Relaxed surfaces of Ag2ZnSnS4 (I-42m)

Miller indices refer to the conventional cell with roughly a = 5.5 Å, c = 12.2 Å. A slab's termination, or an adsorbate's site, needn't be the most stable one. Unless it was free, the lattice is the bulk crystal's, which may come from another functional.

A (110) slab (6 Ag, 12 S, 3 Sn and 3 Zn atoms), relaxed in r2SCAN:
24
Lattice="7.2295 0 0 -3.0759 6.5426 0 0 0 26.1143" pbc="T T F"
S -2.053 5.758 7.037
Ag 0.112 5.872 7.872
S -0.058 2.508 8.901
Sn 0.172 0.076 9.031
S 2.043 5.64 9.192
Zn 1.865 3.404 9.653
Ag -1.262 3.427 10.92
S 3.405 2.559 11.102
Ag 0.516 6.501 11.059
S -1.93 5.884 11.161
Zn -0.004 0.117 13.057
S -0.104 2.483 13.057
Sn 2.186 3.323 13.057
S 1.971 5.744 13.057
S 3.405 2.559 15.012
S -1.93 5.884 14.953
Ag 0.516 6.501 15.055
Ag -1.262 3.427 15.194
Zn 1.865 3.404 16.462
S 2.043 5.64 16.923
Sn 0.172 0.076 17.083
S -0.058 2.508 17.213
Ag 0.112 5.872 18.242
S -2.053 5.758 19.077

A (112) slab (8 Ag, 16 S, 4 Sn and 4 Zn atoms), relaxed in r2SCAN with the first 12 atoms held:
32
Lattice="7.2295 0 0 0 7.7497 0 0 0 27.5609" pbc="T T F"
Zn 0 0 11.396
Ag 3.615 1.937 11.396
Sn 0 3.875 11.396
Ag 3.615 5.812 11.396
S 0.166 0 13.743
S 0.117 3.875 13.818
S 3.973 1.982 13.918
S 3.973 5.767 13.918
Sn 5.153 0 14.667
Ag 1.538 1.937 14.667
Zn 5.153 3.875 14.667
Ag 1.538 5.812 14.667
S 4.538 0 7.119
S 1.257 1.951 7.13
S 1.257 5.798 7.13
Sn 2.374 0 8.118
Ag 6.244 1.469 8.1
Ag 6.244 6.28 8.1
Zn 1.674 3.875 8.242
S 2.238 3.875 10.467
S 2.199 0 10.561
S 6.055 1.907 10.601
S 6.055 5.843 10.601
S 5.28 3.875 16.952
S 5.301 0 17.096
S 1.967 1.959 17.27
S 1.967 5.791 17.27
Ag 6.807 2.014 17.419
Ag 6.807 5.735 17.419
Zn 3.037 0 17.466
Sn 3.221 3.875 18.327
S 3.57 3.875 20.525

A (101) slab (12 Ag, 24 S, 6 Sn and 6 Zn atoms), relaxed in r2SCAN with the first 22 atoms held:
48
Lattice="7.2295 0 0 -3.0759 10.1422 0 0 0 29.3977" pbc="T T F"
S 0.117 1.398 11.551
S 2.194 6.469 11.551
Zn 5.153 0.851 12.199
Zn 0 5.922 12.199
S 3.973 2.78 12.848
S -1.18 7.851 12.848
Ag 1.538 2.331 13.449
Ag 3.615 7.402 13.449
S 0.166 4.408 13.992
S 2.242 9.479 13.992
Sn 5.153 3.811 14.699
Sn 0 8.882 14.699
S 1.896 0.738 15.405
S 3.973 5.809 15.405
Ag 6.691 0.221 15.949
Ag 1.538 5.292 15.949
S 5.27 2.249 16.55
S 0.117 7.32 16.55
Zn 3.076 1.701 17.198
Zn 5.153 6.772 17.198
S 1.896 3.63 17.847
S 3.973 8.702 17.847
S 0.955 7.63 7.52
S 6.066 2.134 7.839
Zn 6.763 0.16 8.334
S 2.151 3.652 8.767
Ag -0.715 6.525 8.778
Ag 3.754 1.865 9.023
S 4.336 8.35 8.978
Sn 1.958 7.922 9.612
Sn 0.079 3.064 9.756
S -1.292 4.946 10.487
S 0.929 10.005 10.464
Ag 3.395 4.263 10.861
Ag -1.56 9.476 10.871
Ag -0.563 3.046 18.544
Ag 1.537 8.162 18.513
S 5.298 5.24 18.937
S 3.309 0.192 18.971
Sn -2.078 9.973 19.613
Sn 3.111 4.416 19.779
S 1.782 6.454 20.444
Ag 4.694 1.644 20.52
Ag -0.729 6.69 20.517
S -0.114 1.663 20.58
Zn 3.55 7.505 21.083
S -1.892 8.55 21.667
S 3.406 3.318 21.78

A (102) slab (12 Ag, 24 S, 6 Sn and 6 Zn atoms), relaxed in r2SCAN:
48
Lattice="5.4799 0 0 0 16.405 0 0 0 24.8125" pbc="T T F"
S 1.525 12.088 6.803
S 1.63 3.942 6.874
S 1.28 8.319 7.33
S 1.306 16.396 7.483
Ag 2.34 6.116 7.777
Zn 2.412 10.324 7.768
Ag 2.414 14.065 7.803
Sn 2.392 2.023 7.982
Ag 0.276 12.343 8.923
Ag 0.302 4.255 9.019
S 4.351 2.068 9.344
S 4.146 10.322 9.312
Sn 5.472 8.294 9.352
S 4.169 6.241 9.488
S 4.203 14.453 9.504
Zn 0.022 16.346 9.451
S 1.407 0.175 11.346
Ag 2.749 2.342 11.322
S 1.436 8.337 11.318
S 1.415 4.483 11.358
Zn 2.786 6.413 11.401
Ag 2.716 10.551 11.418
S 1.282 12.645 11.421
Sn 2.767 14.549 11.459
Sn 0.027 4.567 13.354
S 4.022 6.471 13.392
Ag 5.456 8.565 13.395
Zn 0.046 12.703 13.411
Ag 0.009 0.369 13.491
S 4.147 2.536 13.467
S 4.176 10.779 13.495
S 4.155 14.633 13.454
S 1.463 4.663 15.308
S 1.429 12.875 15.324
Zn 2.761 2.77 15.361
S 1.611 0.643 15.468
S 1.406 8.794 15.5
Sn 2.732 10.822 15.461
Ag 3.042 14.861 15.793
Ag 3.016 6.773 15.889
Sn 5.132 0.688 16.83
Ag 5.154 5.051 17.01
Zn 5.152 8.792 17.044
Ag 5.08 13 17.036
S 4.046 2.72 17.329
S 4.02 10.797 17.483
S 4.37 15.174 17.938
S 4.265 7.028 18.01

A (211) slab (10 Ag, 20 S, 5 Sn and 5 Zn atoms), relaxed in r2SCAN with the first 15 atoms held:
40
Lattice="7.2295 0 0 0.999 10.5511 0 0 0 26.1298" pbc="T T F"
S 2.958 2.409 11.116
Ag 4.614 8.417 11.405
S 2.179 9.097 11.722
Sn 3.076 4.662 12.005
S 0.834 5.522 12.345
Ag 1.538 0.908 12.606
S 6.333 1.621 12.84
Zn 0.999 7.705 13.207
S 6.034 8.494 13.519
Ag 6.691 3.951 13.808
S 4.256 4.631 14.124
Sn 5.153 0.197 14.408
S 2.91 1.057 14.748
Ag 4.614 6.994 15.009
S 2.179 7.707 15.242
S 2.818 4.01 7.374
Sn 4.639 2.345 7.491
S 2.086 10.478 7.817
S 0.804 6.967 8.491
Ag 4.343 10.4 8.503
Ag 1.53 2.279 8.757
Zn 2.697 5.748 8.778
S 6.3 3.033 9.271
Sn 1.104 9.123 9.532
S 6.1 10.027 10.045
Ag 6.809 5.392 10.056
S 4.259 6.071 10.429
Zn 5.216 1.736 10.84
Zn 3.047 3.174 15.727
S 0.814 4.08 16.019
S 6.627 0.259 16.338
Ag 2.976 9.863 16.409
Ag 6.153 2.756 16.881
Sn 1.066 6.341 16.947
S 6.064 7.445 17.184
Zn 6.007 9.718 17.494
S 3.899 2.542 17.856
Ag 4.134 6.594 18.208
S 3.384 0.518 18.287
S 2.003 6.295 19.085

A (323) slab (16 Ag, 32 S, 8 Sn and 8 Zn atoms), relaxed in r2SCAN with the first 24 atoms held:
64
Lattice="10.5983 0 0 4.9853 12.1462 0 0 0 25.559" pbc="T T F"
S 12.594 5.403 10.743
Zn 1.417 3.127 10.884
S 8.58 6.901 11.059
Ag 8.133 4.4 11.24
S 4.895 8.007 11.471
Sn 4.25 5.673 11.596
S 11.446 9.433 11.688
Ag 10.966 6.945 11.952
S 7.662 10.494 12.167
Zn 7.083 8.218 12.308
S 14.247 11.992 12.482
Ag 13.799 9.491 12.664
S 5.576 0.952 12.895
Sn 9.917 10.764 13.02
S 1.53 2.378 13.112
Ag 6.034 12.036 13.376
S 8.344 3.439 13.59
Zn 7.765 1.163 13.732
S 4.33 4.937 13.906
Ag 3.882 2.436 14.088
S 11.243 6.043 14.319
Sn 10.598 3.708 14.444
S 7.196 7.469 14.536
Ag 6.716 4.981 14.8
S 3.631 4.96 7.07
S 10.178 6.487 7.38
Sn 2.087 3.098 7.515
S 6.407 7.419 7.744
Ag 12.592 6.582 8.203
S 12.838 8.978 8.185
Ag 10.066 4.371 8.409
Zn 5.375 5.514 8.38
S 9.178 10.05 8.532
Sn 8.599 7.742 8.758
Ag 4.516 8.786 8.856
S 5.119 11.191 8.856
S 6.959 0.305 9.141
Zn 11.339 10.188 9.413
S 2.89 1.873 9.59
Ag 7.444 11.533 9.705
Sn 9.143 0.355 10.094
S 9.815 2.759 10.125
S 5.762 4.295 10.288
Ag 5.291 1.703 10.402
S 3.497 8.491 15.034
Zn 2.776 6.242 15.26
S 9.923 10.028 15.361
Ag 12.458 10.157 15.632
Ag 9.467 7.286 15.746
S 6.379 11.164 15.814
S 7.699 0.468 15.94
Sn 5.743 8.778 16.001
Zn 8.579 11.753 16.068
Ag 10.081 0.4 16.217
S 4.201 1.703 16.617
S 10.836 2.809 16.676
Ag 2.679 3.574 17.026
S 7.326 4.046 17.219
Zn 9.518 4.53 17.441
S 12.827 5.927 17.558
Ag 6.379 6.09 17.847
Sn 6.497 1.642 17.854
S 10.766 6.356 17.874
S 5.813 8.305 18.287

A (215) slab (12 Ag, 24 S, 6 Sn and 6 Zn atoms), relaxed in r2SCAN with the first 19 atoms held:
48
Lattice="10.5983 0 0 -3.5149 9.9985 0 0 0 24.4604" pbc="T T F"
Zn 3.515 5.018 10.342
S 8.366 0.883 10.659
Ag 5.981 1.77 10.774
S 7.186 7.691 10.87
Sn 4.932 8.52 11.207
S -0.848 4.303 11.504
Ag 7.397 5.271 11.639
S 1.454 1.205 11.795
Zn 9.863 2.023 12.072
S 0.601 7.885 12.389
Ag -1.784 8.772 12.504
S 2.936 4.695 12.599
Sn 0.681 5.524 12.936
S 5.5 1.307 13.234
Ag 3.147 2.275 13.369
S 4.287 8.208 13.524
Zn 2.098 9.025 13.801
S 6.95 4.89 14.118
Ag 4.564 5.777 14.234
S 6.591 6.862 6.891
S 8.558 3.332 7.088
S 0.886 0.325 7.881
Ag 4.635 7.17 8.109
Ag 0.065 4.101 8.209
Sn 7.47 5.069 8.291
Ag 9.381 1.503 8.476
Zn -2.74 8.149 8.491
S -1.077 6.503 8.685
S 2.395 3.764 8.754
S 4.447 0.457 9.287
Sn 2.304 1.453 9.486
S 3.185 7.345 9.935
Ag 0.336 8.153 9.881
S 5.832 4.213 9.964
S 9.301 1.675 14.33
Ag 6.277 9.22 14.584
Sn 7.045 2.49 14.721
Zn -1.978 6.119 15.002
S -2.146 8.345 15.07
S 0.135 5.265 15.325
Ag 0.603 2.805 15.411
S 2.723 1.818 15.908
S 1.652 8.91 16.044
Ag 2.161 6.579 16.228
Zn 4.405 3.193 16.602
S 4.115 5.364 16.714
Sn -0.64 9.447 16.875
S 6.437 2.269 16.978

A (215) slab (12 Ag, 24 S, 6 Sn and 6 Zn atoms), relaxed in r2SCAN with the first 18 atoms held:
48
Lattice="10.5983 0 0 -3.5149 9.9985 0 0 0 24.4805" pbc="T T F"
Sn 2.098 1.517 10.362
S 3.402 7.299 10.659
Ag 1.049 8.267 10.795
S 5.704 4.201 10.95
Zn 3.515 5.018 11.227
S 8.366 0.883 11.544
Ag 5.981 1.77 11.659
S 7.186 7.691 11.755
Sn 4.932 8.52 12.092
S -0.848 4.303 12.389
Ag 7.397 5.271 12.524
S 1.454 1.205 12.679
Zn 9.863 2.023 12.957
S 0.601 7.885 13.274
Ag -1.784 8.772 13.389
S 2.936 4.695 13.484
Sn 0.681 5.524 13.821
S 5.5 1.307 14.118
S 5.454 3.306 7.075
S 7.305 0.135 7.344
S 6.603 6.913 7.984
Ag 3.422 3.791 8.143
Zn 5.638 1.282 8.189
Ag 4.555 8.188 8.538
Sn 6.671 4.64 8.72
S 0.691 0.379 8.829
S 8.892 3.724 8.786
Ag 8.831 1.221 8.899
S -0.484 7.439 9.058
Zn -2.644 8.126 9.465
S 1.887 3.924 9.914
S 4.391 0.648 10.043
Ag -0.57 5.418 10.192
S 4.331 8.22 14.422
Ag 3.102 2.155 14.466
Ag 4.866 5.792 14.583
Zn 2.164 9.058 14.655
S 9.214 1.834 15.147
S 6.979 4.811 15.104
Ag 6.33 9.489 15.331
Zn -1.924 6.055 15.827
Sn 6.853 2.356 16.053
S -2.305 8.334 16.112
Ag 0.584 2.832 16.205
S 0.197 5.379 16.169
Sn -0.424 9.825 16.496
S 1.62 8.829 16.917
S 2.688 2.057 17.077

A (112) slab (8 Ag, 16 S, 4 Sn and 4 Zn atoms), relaxed in r2SCAN with the first 16 atoms held:
32
Lattice="7.2295 0 0 0 7.7497 0 0 0 25.1383" pbc="T T F"
S 2.194 0 10.547
S 2.242 3.875 10.471
S 6.05 1.893 10.647
S 6.05 5.857 10.647
Zn 0 0 11.396
Ag 3.615 1.937 11.396
Sn 0 3.875 11.396
Ag 3.615 5.812 11.396
S 0.166 0 13.743
S 0.117 3.875 13.818
S 3.973 1.982 13.918
S 3.973 5.767 13.918
Sn 5.153 0 14.667
Ag 1.538 1.937 14.667
Zn 5.153 3.875 14.667
Ag 1.538 5.812 14.667
S 4.442 0 7.331
S 0.964 1.966 7.305
S 4.287 3.875 7.323
S 0.964 5.784 7.305
Ag 5.697 2.043 7.982
Ag 5.697 5.707 7.982
Sn 2.126 0 8.08
Zn 2.111 3.875 8.057
S 5.247 3.875 16.969
S 5.316 0 17.098
S 1.999 1.974 17.29
Ag 6.84 2.048 17.257
Ag 6.84 5.702 17.257
S 1.999 5.776 17.29
Zn 3.025 0 17.367
Sn 3.238 3.875 18.52

A (114) slab (10 Ag, 20 S, 5 Sn and 5 Zn atoms), relaxed in r2SCAN with the first 12 atoms held:
40
Lattice="7.7497 0 0 3.8749 9.8646 0 0 0 26.3873" pbc="T T F"
Ag 1.937 1.098 11.995
Ag 5.812 1.098 11.995
S 1.982 3.644 12.096
S 5.767 3.644 12.096
S 3.875 6.86 13.121
S 7.75 6.931 13.065
Zn 3.875 4.508 13.194
Sn 7.75 4.508 13.194
Ag 5.812 7.919 14.392
Ag 9.687 7.919 14.392
S 1.893 0.6 14.493
S 5.857 0.6 14.493
S 2.017 0.397 7.092
S 5.879 0.045 7.337
S 7.806 3.253 8
Ag 5.856 8.137 8.069
Zn 7.762 0.967 8.272
Sn 3.987 0.959 8.422
S 3.938 3.348 8.738
Ag 6.237 3.815 9.646
Ag 1.645 3.995 9.598
S 9.618 6.708 9.622
S 5.828 6.564 9.814
S 7.768 0.142 10.655
S 3.863 0.047 10.759
Sn 3.791 7.56 10.77
Zn 7.786 7.565 10.755
Sn 3.893 1.523 15.543
S 7.727 3.773 15.504
S 3.912 3.943 15.461
Zn 7.726 1.362 15.708
Ag 9.625 5.193 16.244
Ag 5.924 5.325 16.252
S 9.707 7.466 17
S 5.734 7.588 17.022
Zn 7.751 8.497 17.368
S 4.167 0.876 17.878
S 7.366 1.022 17.949
Ag 1.898 1.228 18.216
Sn 3.776 8.405 18.577
